Relaxed structures from a DFT study of Ti on W's site beside an adatom of H in free-standing monolayer 2H-WSe2

They can include metastable forms and reference structures, such as a clean host or a free molecule. Learned potentials proposed many of the starting structures, and made any amorphous part.

A slab (HSe72TiW35, charge +1, net moment 2 μB), relaxed in r2SCAN+rVV10:
109
Lattice="19.7951 0 0 -9.8975 17.143 0 0 0 19" pbc="T T F"
Se 6.599 1.905 7.75
Se 9.899 1.904 7.735
Se 13.2 1.903 7.739
Se -1.647 4.78 7.733
Se 1.658 4.771 7.745
Se 4.954 4.759 7.748
Se 8.251 4.76 7.74
Se 11.55 4.761 7.738
Se 14.849 4.76 7.739
Se -3.299 7.623 7.738
Se 0.004 7.621 7.742
Se 3.303 7.62 7.739
Se 6.601 7.617 7.738
Se 9.901 7.618 7.739
Se 13.198 7.618 7.735
Se -4.947 10.476 7.741
Se -1.649 10.478 7.735
Se 1.649 10.477 7.735
Se 4.95 10.472 7.739
Se 8.253 10.473 7.747
Se 11.548 10.475 7.75
Se -0.001 13.332 7.735
Se 3.3 13.329 7.742
Se 6.595 13.322 7.745
Se -1.648 16.189 7.742
Se 1.647 16.189 7.738
Se 4.935 16.18 7.733
Se 0.007 1.916 7.786
Se 3.298 1.898 7.775
Se 16.51 1.897 7.761
Se -6.596 13.329 7.757
Se -3.303 13.336 7.751
Se 9.903 13.338 7.774
Se -8.231 16.182 7.801
Se -4.943 16.191 7.756
Se 8.242 16.18 7.786
W 3.344 0.002 9.449
W 6.612 -0.001 9.418
W 9.899 0.002 9.405
W -1.657 2.912 9.421
W 1.671 2.895 9.433
W 4.956 2.861 9.423
W 8.257 2.856 9.408
W 11.548 2.854 9.403
W 14.847 2.857 9.409
W -3.297 5.719 9.406
W 0.002 5.718 9.412
W 3.305 5.723 9.412
W 6.605 5.716 9.408
W 9.9 5.713 9.404
W 13.2 5.716 9.403
W -1.649 8.577 9.404
W 1.655 8.577 9.405
W 4.952 8.57 9.406
W 8.249 8.565 9.408
W 11.553 8.565 9.408
W 14.845 8.57 9.405
W -6.59 11.418 9.417
W -3.294 11.423 9.409
W 0 11.429 9.403
W 3.297 11.422 9.405
W 6.594 11.419 9.412
W 9.898 11.421 9.423
W 8.227 14.249 9.433
W 11.567 14.246 9.45
W -4.947 14.285 9.425
W -1.642 14.284 9.409
W 1.646 14.282 9.404
W 4.947 14.283 9.412
Ti -9.879 17.132 9.447
W 3.296 17.14 9.406
W 6.548 17.122 9.421
Se 3.315 1.922 11.101
Se 6.614 1.909 11.081
Se 9.904 1.904 11.074
Se 13.194 1.905 11.072
Se 16.495 1.905 11.073
Se 0 1.978 11.09
Se -1.655 4.797 11.092
Se 1.66 4.795 11.092
Se 4.959 4.773 11.08
Se 8.255 4.762 11.072
Se 11.55 4.76 11.068
Se 14.846 4.765 11.072
Se -3.299 7.624 11.07
Se 0.003 7.629 11.071
Se 3.303 7.628 11.075
Se 6.601 7.618 11.075
Se 9.901 7.613 11.073
Se 13.201 7.614 11.074
Se -4.938 10.465 11.078
Se -1.644 10.476 11.074
Se 1.648 10.477 11.073
Se 4.944 10.469 11.075
Se 8.244 10.462 11.079
Se 11.552 10.46 11.081
Se -6.57 13.295 11.105
Se -3.287 13.326 11.078
Se 0.003 13.33 11.074
Se 3.292 13.326 11.071
Se 6.575 13.308 11.091
Se 9.89 13.311 11.102
Se -4.9 16.185 11.105
Se -1.634 16.187 11.077
Se 1.645 16.188 11.07
Se 4.916 16.178 11.092
Se 8.185 16.155 11.09
Se -8.101 16.106 11.181
H -9.521 16.932 11.267

A slab (HSe72TiW35, charge +1), relaxed in r2SCAN+rVV10:
109
Lattice="19.7951 0 0 -9.8975 17.143 0 0 0 19" pbc="T T F"
Se -0.004 1.93 7.201
Se 3.313 1.911 7.187
Se 6.605 1.903 7.194
Se 9.895 1.905 7.194
Se 13.196 1.905 7.209
Se 16.492 1.908 7.214
Se -1.653 4.781 7.193
Se 1.655 4.766 7.205
Se 4.952 4.767 7.195
Se 8.252 4.763 7.192
Se 11.546 4.76 7.198
Se 14.84 4.767 7.198
Se -3.298 7.621 7.198
Se 0.001 7.625 7.193
Se 3.301 7.625 7.19
Se 6.599 7.615 7.196
Se 9.896 7.618 7.199
Se 13.199 7.619 7.196
Se -4.946 10.474 7.198
Se -1.645 10.478 7.192
Se 1.65 10.474 7.195
Se 4.946 10.469 7.2
Se 8.249 10.473 7.212
Se 11.55 10.465 7.2
Se -6.586 13.32 7.197
Se -3.293 13.328 7.192
Se -0.001 13.332 7.194
Se 3.302 13.333 7.212
Se 6.579 13.311 7.184
Se 9.901 13.322 7.213
Se -8.227 16.171 7.198
Se -4.943 16.191 7.205
Se -1.643 16.187 7.189
Se 1.644 16.189 7.199
Se 4.919 16.18 7.18
Se 8.251 16.191 7.31
W 3.307 0.026 8.867
W 9.894 0.001 8.862
W 16.368 0.015 8.88
Ti 0.13 0.067 8.877
W -1.652 2.899 8.874
W 1.678 2.851 8.866
W 4.955 2.859 8.861
W 8.249 2.862 8.861
W 11.539 2.854 8.865
W 14.848 2.871 8.872
W -0.006 5.728 8.863
W 3.307 5.733 8.861
W 6.604 5.71 8.862
W 9.898 5.713 8.863
W 13.193 5.719 8.865
W 16.491 5.717 8.865
W -4.947 8.571 8.863
W -1.647 8.578 8.862
W 1.652 8.57 8.862
W 4.948 8.566 8.864
W 8.243 8.563 8.868
W 11.55 8.563 8.866
W -3.292 11.425 8.862
W 0.003 11.429 8.862
W 3.295 11.417 8.866
W 6.584 11.424 8.874
W 9.912 11.42 8.875
W 13.198 11.419 8.867
W 8.206 14.165 8.882
W -8.22 14.262 8.876
W -4.938 14.272 8.864
W -1.649 14.286 8.861
W 1.639 14.285 8.865
W 4.962 14.292 8.874
W -3.279 17.139 8.86
W 3.292 17.131 8.872
Se 8.245 16.187 10.382
Se 0.004 1.95 10.544
Se 3.32 1.915 10.541
Se 6.606 1.903 10.526
Se 9.891 1.905 10.53
Se 13.188 1.909 10.53
Se 16.49 1.924 10.539
Se -1.652 4.791 10.542
Se 1.659 4.772 10.521
Se 4.952 4.767 10.527
Se 8.25 4.761 10.531
Se 11.544 4.761 10.53
Se 14.839 4.775 10.536
Se -3.297 7.624 10.528
Se 0.001 7.627 10.531
Se 3.299 7.623 10.534
Se 6.597 7.61 10.532
Se 9.897 7.614 10.532
Se 13.201 7.619 10.533
Se -4.941 10.473 10.53
Se -1.645 10.478 10.53
Se 1.646 10.472 10.531
Se 4.938 10.462 10.536
Se 8.248 10.464 10.532
Se 11.557 10.459 10.538
Se -6.575 13.316 10.541
Se -3.29 13.328 10.531
Se -0.005 13.33 10.531
Se 3.292 13.328 10.525
Se 9.913 13.312 10.544
Se -8.206 16.17 10.549
Se -4.935 16.192 10.521
Se -1.645 16.187 10.532
Se 1.633 16.187 10.533
Se 6.565 13.297 10.569
Se 4.9 16.176 10.571
H 7.936 16.007 11.82

A slab (HSe72TiW35, charge +1, net moment 2 μB), relaxed in HSE06:
109
Lattice="19.7233 0 0 -9.8616 17.0809 0 0 0 19" pbc="T T F"
Se 9.861 1.899 7.734
Se 13.148 1.897 7.736
Se 4.934 4.745 7.747
Se 8.219 4.744 7.739
Se 11.505 4.745 7.737
Se 14.793 4.746 7.737
Se -1.644 4.771 7.726
Se 1.65 4.754 7.745
Se -3.291 7.598 7.738
Se 0.002 7.597 7.741
Se 3.289 7.594 7.739
Se 6.575 7.591 7.738
Se 9.863 7.591 7.739
Se 13.148 7.591 7.734
Se -4.932 10.441 7.742
Se -1.647 10.442 7.736
Se 1.639 10.441 7.734
Se 4.929 10.436 7.739
Se 8.219 10.435 7.747
Se -0.005 13.286 7.736
Se 3.284 13.28 7.741
Se 6.569 13.275 7.744
Se -1.646 16.131 7.742
Se 1.636 16.132 7.738
Se 4.908 16.119 7.726
Se 0.004 1.908 7.791
Se 3.288 1.892 7.775
Se 6.573 1.9 7.751
Se 16.448 1.891 7.763
Se 11.503 10.438 7.751
Se -6.577 13.283 7.759
Se -3.298 13.291 7.754
Se 9.867 13.288 7.775
Se -8.203 16.123 7.8
Se -4.93 16.135 7.759
Se 8.211 16.123 7.791
W 6.586 0 9.415
W 9.858 0.005 9.401
W 8.226 2.847 9.404
W 11.504 2.844 9.398
W 14.787 2.85 9.402
W -1.652 2.918 9.413
W 1.668 2.885 9.43
W 4.936 2.855 9.42
W -3.287 5.7 9.401
W -0.001 5.699 9.407
W 3.291 5.703 9.408
W 6.579 5.697 9.403
W 9.861 5.694 9.399
W 13.151 5.696 9.398
W -1.645 8.547 9.4
W 1.647 8.548 9.401
W 4.931 8.54 9.402
W 8.217 8.535 9.403
W 11.509 8.534 9.404
W 14.786 8.541 9.401
W -6.569 11.378 9.415
W -3.285 11.384 9.406
W -0.004 11.389 9.4
W 3.282 11.38 9.401
W 6.568 11.38 9.408
W 9.857 11.379 9.42
W -4.937 14.238 9.425
W -1.64 14.234 9.406
W 1.637 14.232 9.4
W 4.925 14.232 9.407
W 8.196 14.193 9.429
W 11.52 14.194 9.45
Ti -9.826 17.061 9.441
W 3.282 17.077 9.401
W 6.508 17.052 9.413
W 3.33 0.007 9.45
Se 3.304 1.92 11.097
Se 6.589 1.905 11.073
Se 9.867 1.899 11.066
Se 13.144 1.898 11.063
Se 16.434 1.899 11.056
Se -0.003 1.969 11.074
Se 8.223 4.746 11.065
Se 11.506 4.744 11.059
Se 14.79 4.749 11.063
Se -1.651 4.785 11.087
Se 1.651 4.779 11.084
Se 4.94 4.76 11.073
Se -3.291 7.599 11.062
Se 0.001 7.604 11.063
Se 3.288 7.601 11.067
Se 6.574 7.592 11.067
Se 9.863 7.586 11.065
Se 13.15 7.586 11.067
Se -4.923 10.428 11.071
Se -1.641 10.438 11.067
Se 1.638 10.441 11.065
Se 4.923 10.433 11.067
Se 8.209 10.423 11.073
Se 11.506 10.422 11.074
Se -6.549 13.245 11.102
Se -3.279 13.28 11.071
Se 0.001 13.283 11.067
Se 3.277 13.278 11.063
Se 6.548 13.261 11.084
Se 9.85 13.259 11.097
Se -4.883 16.13 11.101
Se -1.63 16.13 11.071
Se 1.635 16.131 11.061
Se 4.892 16.118 11.087
Se 8.155 16.099 11.073
Se -8.058 16.04 11.19
H -9.449 16.848 11.274

A slab (HSe72TiW35, charge +1), relaxed in HSE06:
109
Lattice="19.7233 0 0 -9.8616 17.0809 0 0 0 19" pbc="T T F"
Se 6.578 1.898 7.742
Se 9.858 1.898 7.73
Se 13.152 1.898 7.733
Se 1.652 4.75 7.749
Se 4.933 4.743 7.747
Se 8.219 4.746 7.733
Se 11.507 4.743 7.734
Se 14.793 4.742 7.733
Se -1.642 4.785 7.709
Se -3.29 7.597 7.737
Se 0.002 7.597 7.739
Se 3.29 7.597 7.73
Se 6.577 7.59 7.735
Se 9.861 7.589 7.733
Se 13.147 7.594 7.73
Se -4.934 10.442 7.736
Se -1.648 10.446 7.73
Se 1.641 10.439 7.732
Se 4.927 10.432 7.731
Se 8.22 10.437 7.747
Se 11.506 10.434 7.743
Se -3.296 13.289 7.743
Se -0.009 13.284 7.73
Se 3.284 13.28 7.739
Se 6.574 13.274 7.75
Se -1.648 16.131 7.736
Se 1.637 16.131 7.738
Se 4.897 16.11 7.709
Se 0.001 1.907 7.806
Se 3.294 1.898 7.763
Se 16.466 1.88 7.774
Se -6.588 13.289 7.767
Se 9.864 13.279 7.765
Se -8.21 16.127 7.78
Se -4.941 16.141 7.767
Se 8.21 16.126 7.806
W 3.294 0.023 9.445
W 6.59 0.005 9.409
W 9.857 0.003 9.396
W 13.154 -0.002 9.397
W 4.944 2.845 9.416
W 11.503 2.84 9.394
W 14.793 2.846 9.399
W 1.686 2.87 9.429
W 8.224 2.852 9.399
W -1.637 2.958 9.411
W -3.284 5.689 9.397
W -0.01 5.697 9.404
W 3.291 5.715 9.404
W 6.58 5.695 9.399
W 9.863 5.693 9.395
W 13.154 5.698 9.394
W 1.649 8.545 9.396
W 4.931 8.54 9.398
W 8.219 8.534 9.399
W 11.504 8.532 9.399
W 14.787 8.543 9.396
W -1.644 8.554 9.395
W -3.288 11.387 9.4
W -0.004 11.389 9.395
W 3.286 11.379 9.397
W 6.558 11.373 9.405
W 9.869 11.376 9.417
W 13.151 11.372 9.41
W -4.926 14.231 9.418
W -1.644 14.234 9.4
W 1.632 14.227 9.395
W 4.923 14.24 9.405
W 8.217 14.185 9.43
W 11.489 14.217 9.446
W 6.479 17.019 9.411
Ti -9.789 17.039 9.457
Se 16.451 1.889 11.04
Se 3.314 1.926 11.102
Se 6.595 1.903 11.073
Se 9.864 1.898 11.061
Se 13.146 1.899 11.058
Se -0.007 1.975 11.066
Se 8.224 4.748 11.062
Se 11.508 4.743 11.053
Se 14.79 4.746 11.058
Se -1.65 4.802 11.098
Se 1.654 4.777 11.074
Se 4.939 4.758 11.065
Se -3.29 7.598 11.052
Se 0.001 7.605 11.057
Se 3.29 7.605 11.067
Se 6.576 7.59 11.061
Se 9.861 7.584 11.062
Se 13.149 7.589 11.061
Se -4.924 10.429 11.066
Se -1.643 10.443 11.062
Se 1.64 10.44 11.059
Se 4.92 10.428 11.067
Se 8.211 10.423 11.065
Se 11.511 10.417 11.073
Se 9.85 13.248 11.102
Se -6.559 13.251 11.083
Se -3.279 13.28 11.07
Se -0.004 13.281 11.062
Se 3.275 13.277 11.057
Se 6.551 13.259 11.076
Se -4.894 16.135 11.082
Se -1.633 16.13 11.067
Se 1.636 16.13 11.053
Se 4.877 16.109 11.099
Se 8.147 16.098 11.067
Se -8.066 16.045 11.195
H -9.466 16.845 11.291

A slab (HSe72TiW35, net moment 1 μB), relaxed in HSE06:
109
Lattice="19.7233 0 0 -9.8616 17.0809 0 0 0 19" pbc="T T F"
Se 6.575 1.898 7.746
Se 9.86 1.898 7.734
Se 13.151 1.896 7.735
Se 1.65 4.749 7.748
Se 4.932 4.743 7.747
Se 8.219 4.745 7.736
Se 11.507 4.744 7.735
Se 14.794 4.743 7.735
Se -1.642 4.773 7.722
Se -3.289 7.597 7.737
Se 0.002 7.596 7.74
Se 3.289 7.595 7.735
Se 6.575 7.591 7.737
Se 9.862 7.591 7.736
Se 13.148 7.593 7.734
Se -4.933 10.442 7.74
Se -1.647 10.443 7.735
Se 1.641 10.44 7.735
Se 4.929 10.435 7.735
Se 8.22 10.438 7.748
Se 11.505 10.438 7.747
Se -3.297 13.29 7.748
Se -0.006 13.285 7.735
Se 3.284 13.281 7.74
Se 6.574 13.277 7.749
Se -1.647 16.131 7.739
Se 1.638 16.13 7.737
Se 4.906 16.116 7.722
Se 0.004 1.906 7.79
Se 3.29 1.895 7.766
Se 16.454 1.887 7.767
Se -6.585 13.288 7.764
Se 9.865 13.283 7.766
Se -8.207 16.125 7.786
Se -4.938 16.139 7.763
Se 8.213 16.125 7.791
W 3.307 0.017 9.443
W 6.587 0.002 9.411
W 9.859 0.001 9.398
W 4.94 2.848 9.416
W 8.223 2.849 9.4
W 11.505 2.843 9.395
W 14.789 2.848 9.4
W -1.643 2.926 9.411
W 1.677 2.871 9.426
W -3.286 5.698 9.398
W -0.005 5.7 9.404
W 3.289 5.709 9.405
W 6.579 5.695 9.4
W 9.863 5.693 9.396
W 13.152 5.695 9.396
W -4.933 8.542 9.398
W -1.644 8.548 9.397
W 1.647 8.545 9.398
W 4.93 8.541 9.399
W 8.219 8.535 9.401
W 11.505 8.535 9.401
W -3.287 11.386 9.403
W -0.003 11.389 9.397
W 3.285 11.382 9.399
W 6.562 11.377 9.406
W 9.864 11.379 9.417
W 13.153 11.375 9.411
W -4.931 14.234 9.42
W -1.643 14.234 9.403
W 1.637 14.23 9.398
W 4.922 14.235 9.405
W 8.215 14.193 9.427
W 11.499 14.209 9.444
W 6.506 17.04 9.411
Ti -9.816 17.055 9.437
W 3.284 17.078 9.399
Se 16.441 1.895 11.048
Se 3.308 1.923 11.096
Se 6.591 1.903 11.071
Se 9.865 1.898 11.06
Se 13.146 1.898 11.06
Se -0.003 1.967 11.07
Se 8.223 4.747 11.061
Se 11.507 4.743 11.055
Se 14.791 4.747 11.059
Se -1.65 4.788 11.086
Se 1.651 4.773 11.075
Se 4.938 4.757 11.065
Se -3.289 7.598 11.057
Se 0.001 7.603 11.059
Se 3.288 7.602 11.065
Se 6.575 7.591 11.061
Se 9.862 7.586 11.061
Se 13.15 7.588 11.06
Se -4.924 10.43 11.067
Se -1.642 10.44 11.062
Se 1.64 10.44 11.06
Se 4.922 10.431 11.066
Se 8.21 10.426 11.066
Se 11.509 10.421 11.072
Se -6.558 13.252 11.087
Se -3.28 13.281 11.069
Se -0.001 13.283 11.063
Se 3.277 13.278 11.06
Se 6.554 13.264 11.075
Se 9.85 13.255 11.098
Se -4.893 16.134 11.087
Se -1.633 16.13 11.067
Se 1.637 16.13 11.057
Se 4.89 16.116 11.087
Se 8.158 16.101 11.069
Se -8.067 16.046 11.19
H -9.455 16.857 11.278

A slab (HSe72TiW35, net moment 1 μB), relaxed in HSE06:
109
Lattice="19.7233 0 0 -9.8616 17.0809 0 0 0 19" pbc="T T F"
Se 0.005 1.928 7.229
Se 3.298 1.897 7.208
Se 6.579 1.897 7.207
Se 9.86 1.897 7.206
Se 13.145 1.896 7.215
Se 16.441 1.903 7.227
Se 4.933 4.746 7.207
Se 8.218 4.744 7.205
Se 11.504 4.743 7.209
Se 14.789 4.748 7.206
Se -1.646 4.778 7.193
Se 1.651 4.757 7.206
Se -3.289 7.598 7.207
Se 0.002 7.599 7.205
Se 3.288 7.596 7.201
Se 6.574 7.588 7.206
Se 9.861 7.588 7.206
Se 13.148 7.591 7.206
Se -4.929 10.438 7.205
Se -1.644 10.441 7.204
Se 1.641 10.439 7.204
Se 4.925 10.429 7.204
Se 8.216 10.432 7.217
Se 11.508 10.429 7.211
Se -6.572 13.279 7.218
Se -3.286 13.284 7.208
Se -0.002 13.283 7.204
Se 3.284 13.28 7.216
Se 6.563 13.264 7.203
Se 9.874 13.265 7.211
Se -8.186 16.117 7.196
Se -4.92 16.131 7.21
Se -1.642 16.128 7.205
Se 1.633 16.13 7.211
Se 4.89 16.116 7.186
Se 8.218 16.135 7.328
Ti 0.159 0.019 8.881
W 3.312 0.007 8.875
W 9.855 0.001 8.87
W 4.937 2.847 8.869
W 8.221 2.848 8.868
W 11.499 2.844 8.871
W -1.641 2.92 8.874
W 1.674 2.869 8.872
W 14.786 2.858 8.874
W -3.29 5.7 8.869
W -0.003 5.704 8.868
W 3.291 5.708 8.867
W 6.576 5.692 8.867
W 9.86 5.692 8.868
W 13.148 5.696 8.869
W -4.933 8.543 8.868
W -1.642 8.546 8.867
W 1.646 8.543 8.867
W 4.928 8.537 8.868
W 8.217 8.531 8.87
W 11.505 8.532 8.87
W -6.567 11.375 8.873
W -3.285 11.385 8.869
W -0.001 11.388 8.868
W 3.285 11.376 8.87
W 6.555 11.374 8.874
W 9.87 11.376 8.877
W 8.209 14.122 8.884
W -4.923 14.232 8.872
W -1.641 14.231 8.869
W 1.634 14.231 8.871
W 4.929 14.236 8.876
W 11.504 14.211 8.883
W -3.275 17.079 8.87
W 3.277 17.071 8.877
W 6.443 17.077 8.88
Se 8.22 16.121 10.374
Se 0.008 1.946 10.524
Se 3.302 1.902 10.536
Se 6.58 1.898 10.53
Se 9.857 1.898 10.533
Se 13.14 1.901 10.533
Se 16.438 1.917 10.525
Se 4.933 4.748 10.528
Se 8.218 4.744 10.53
Se 11.503 4.745 10.529
Se -1.646 4.785 10.548
Se 1.653 4.763 10.531
Se 14.788 4.755 10.534
Se -3.288 7.6 10.528
Se 0.002 7.6 10.529
Se 3.287 7.596 10.533
Se 6.573 7.586 10.53
Se 9.861 7.586 10.532
Se 13.15 7.591 10.531
Se -4.925 10.435 10.534
Se -1.643 10.44 10.531
Se 1.639 10.436 10.531
Se 4.92 10.423 10.537
Se 8.214 10.424 10.531
Se 11.513 10.423 10.535
Se -6.563 13.273 10.534
Se -3.283 13.282 10.532
Se -0.004 13.281 10.533
Se 3.278 13.275 10.528
Se -4.913 16.131 10.534
Se -1.642 16.128 10.534
Se 1.625 16.128 10.534
Se 6.549 13.25 10.552
Se 9.883 13.252 10.553
Se -8.168 16.117 10.566
Se 4.877 16.111 10.57
H 7.929 15.972 11.814

A slab (HSe72TiW35, charge +2, net moment 1 μB), relaxed in HSE06:
109
Lattice="19.7233 0 0 -9.8616 17.0809 0 0 0 19" pbc="T T F"
Se 6.577 1.899 7.745
Se 9.861 1.898 7.727
Se 13.152 1.896 7.733
Se 4.936 4.744 7.746
Se 8.221 4.743 7.733
Se 11.507 4.743 7.735
Se 14.795 4.742 7.733
Se -1.642 4.784 7.706
Se 1.652 4.753 7.745
Se -3.291 7.597 7.738
Se 0.005 7.597 7.741
Se 3.291 7.594 7.732
Se 6.576 7.59 7.733
Se 9.864 7.59 7.733
Se 13.148 7.591 7.727
Se -4.931 10.442 7.736
Se -1.647 10.443 7.729
Se 1.639 10.44 7.73
Se 4.93 10.433 7.731
Se 8.221 10.434 7.746
Se 11.505 10.435 7.745
Se -3.298 13.291 7.746
Se -0.006 13.284 7.729
Se 3.285 13.278 7.74
Se 6.572 13.273 7.745
Se -1.647 16.13 7.736
Se 1.637 16.132 7.738
Se 4.898 16.11 7.706
Se 0.002 1.909 7.807
Se 3.292 1.894 7.766
Se 16.465 1.881 7.772
Se -6.584 13.285 7.764
Se 9.867 13.282 7.766
Se -8.207 16.125 7.784
Se -4.936 16.139 7.764
Se 8.21 16.124 7.807
W 3.305 0.016 9.449
W 6.591 0.004 9.412
W 9.855 0.007 9.397
W 4.94 2.848 9.418
W 8.228 2.847 9.401
W 11.505 2.838 9.395
W 14.792 2.846 9.4
W 1.685 2.881 9.43
W -1.642 2.96 9.412
W -3.28 5.688 9.398
W -0.009 5.693 9.405
W 3.291 5.708 9.405
W 6.583 5.697 9.4
W 9.861 5.694 9.396
W 13.156 5.697 9.395
W 1.653 8.549 9.398
W 4.931 8.54 9.399
W 8.219 8.53 9.4
W 11.51 8.531 9.401
W 14.783 8.542 9.397
W -1.644 8.552 9.397
W -3.284 11.385 9.402
W -0.005 11.389 9.397
W 3.284 11.375 9.398
W 6.564 11.376 9.405
W 9.865 11.379 9.418
W 13.153 11.37 9.412
W -4.931 14.234 9.421
W -1.641 14.232 9.402
W 1.633 14.228 9.397
W 4.926 14.242 9.405
W 8.21 14.182 9.43
W 11.499 14.21 9.449
W 6.477 17.021 9.412
W 3.295 17.077 9.398
Ti -9.789 17.039 9.457
Se 16.451 1.889 11.043
Se 3.311 1.923 11.103
Se 6.594 1.904 11.074
Se 9.867 1.898 11.066
Se 13.147 1.897 11.061
Se -0.005 1.977 11.067
Se 8.226 4.745 11.064
Se 11.508 4.743 11.054
Se 14.792 4.745 11.061
Se -1.65 4.8 11.103
Se 1.654 4.78 11.081
Se 4.943 4.759 11.068
Se -3.291 7.598 11.055
Se 0.003 7.605 11.058
Se 3.29 7.602 11.068
Se 6.575 7.591 11.065
Se 9.864 7.584 11.064
Se 13.151 7.586 11.066
Se -4.921 10.429 11.07
Se -1.642 10.44 11.067
Se 1.638 10.441 11.063
Se 4.923 10.43 11.068
Se 8.211 10.42 11.068
Se 11.509 10.417 11.074
Se -6.555 13.246 11.091
Se -3.279 13.28 11.072
Se -0.001 13.282 11.067
Se 3.277 13.275 11.058
Se 6.549 13.258 11.081
Se 9.852 13.251 11.104
Se -4.887 16.134 11.091
Se -1.631 16.128 11.07
Se 1.636 16.131 11.054
Se 4.879 16.109 11.103
Se 8.148 16.097 11.067
Se -8.058 16.039 11.202
H -9.451 16.848 11.294

A slab (HSe72TiW35, charge -1), relaxed in r2SCAN+rVV10:
109
Lattice="19.7951 0 0 -9.8975 17.143 0 0 0 19" pbc="T T F"
Se 8.248 4.761 7.749
Se 11.549 4.761 7.749
Se -3.297 7.619 7.749
Se 3.299 7.619 7.75
Se 6.598 7.619 7.748
Se 9.898 7.62 7.746
Se 13.199 7.619 7.748
Se -4.944 10.475 7.745
Se -1.647 10.474 7.746
Se 1.649 10.474 7.746
Se 4.947 10.475 7.746
Se 8.249 10.479 7.75
Se 11.548 10.479 7.75
Se -3.296 13.332 7.749
Se 0.001 13.332 7.746
Se -1.646 16.189 7.749
Se 1.649 16.189 7.749
Se 0 1.917 7.803
Se 3.293 1.902 7.778
Se 6.596 1.904 7.757
Se 9.899 1.904 7.75
Se 13.201 1.904 7.758
Se 16.503 1.902 7.78
Se -1.65 4.761 7.764
Se 1.652 4.76 7.765
Se 4.947 4.759 7.757
Se 14.849 4.759 7.758
Se 0.001 7.614 7.756
Se -6.592 13.33 7.752
Se 3.299 13.333 7.75
Se 6.594 13.331 7.753
Se 9.898 13.342 7.764
Se -8.238 16.189 7.782
Se -4.942 16.19 7.757
Se 4.945 16.191 7.759
Se 8.239 16.19 7.783
W 3.328 0 9.436
W 16.469 0.001 9.438
W 1.671 2.881 9.449
W 4.953 2.859 9.428
W 8.251 2.857 9.415
W 11.546 2.858 9.415
W 14.844 2.86 9.429
W 18.125 2.883 9.449
W -3.302 5.726 9.422
W 0 5.719 9.429
W 3.303 5.725 9.423
W 6.6 5.716 9.415
W 9.898 5.715 9.411
W 13.196 5.716 9.415
W -4.946 8.573 9.412
W -1.649 8.574 9.415
W 1.651 8.574 9.415
W 4.948 8.573 9.412
W 8.248 8.572 9.411
W 11.548 8.572 9.411
W -6.588 11.423 9.413
W -3.294 11.425 9.411
W 0.001 11.427 9.411
W 3.297 11.426 9.412
W 6.59 11.423 9.414
W 9.898 11.428 9.417
W -8.232 14.263 9.427
W -4.939 14.281 9.419
W -1.644 14.283 9.413
W 1.647 14.283 9.413
W 4.942 14.281 9.42
W 8.235 14.263 9.429
Ti -9.897 17.14 9.439
W -3.288 17.138 9.419
W 0.001 17.14 9.414
W 3.29 17.138 9.42
Se 3.319 1.904 11.103
Se 6.609 1.903 11.083
Se 9.898 1.903 11.079
Se 13.188 1.904 11.084
Se 16.477 1.906 11.105
Se -1.664 4.795 11.102
Se 1.665 4.794 11.102
Se 4.956 4.769 11.085
Se 8.251 4.764 11.077
Se 11.546 4.764 11.078
Se 14.84 4.77 11.086
Se -3.301 7.63 11.082
Se 0.001 7.629 11.083
Se 3.303 7.63 11.082
Se 6.6 7.622 11.076
Se 9.898 7.62 11.075
Se 13.197 7.622 11.076
Se -4.943 10.474 11.078
Se -1.647 10.478 11.078
Se 1.649 10.478 11.078
Se 4.945 10.474 11.079
Se 8.247 10.473 11.077
Se 11.551 10.474 11.076
Se -6.582 13.317 11.087
Se -3.291 13.328 11.079
Se 0.001 13.33 11.078
Se 3.293 13.328 11.08
Se 6.585 13.317 11.088
Se 9.899 13.325 11.088
Se -8.194 16.155 11.097
Se -4.925 16.182 11.091
Se -1.642 16.185 11.081
Se 1.643 16.185 11.082
Se 4.926 16.182 11.093
Se 8.195 16.154 11.101
Se 0 2.051 11.171
H -0.025 0.392 11.255
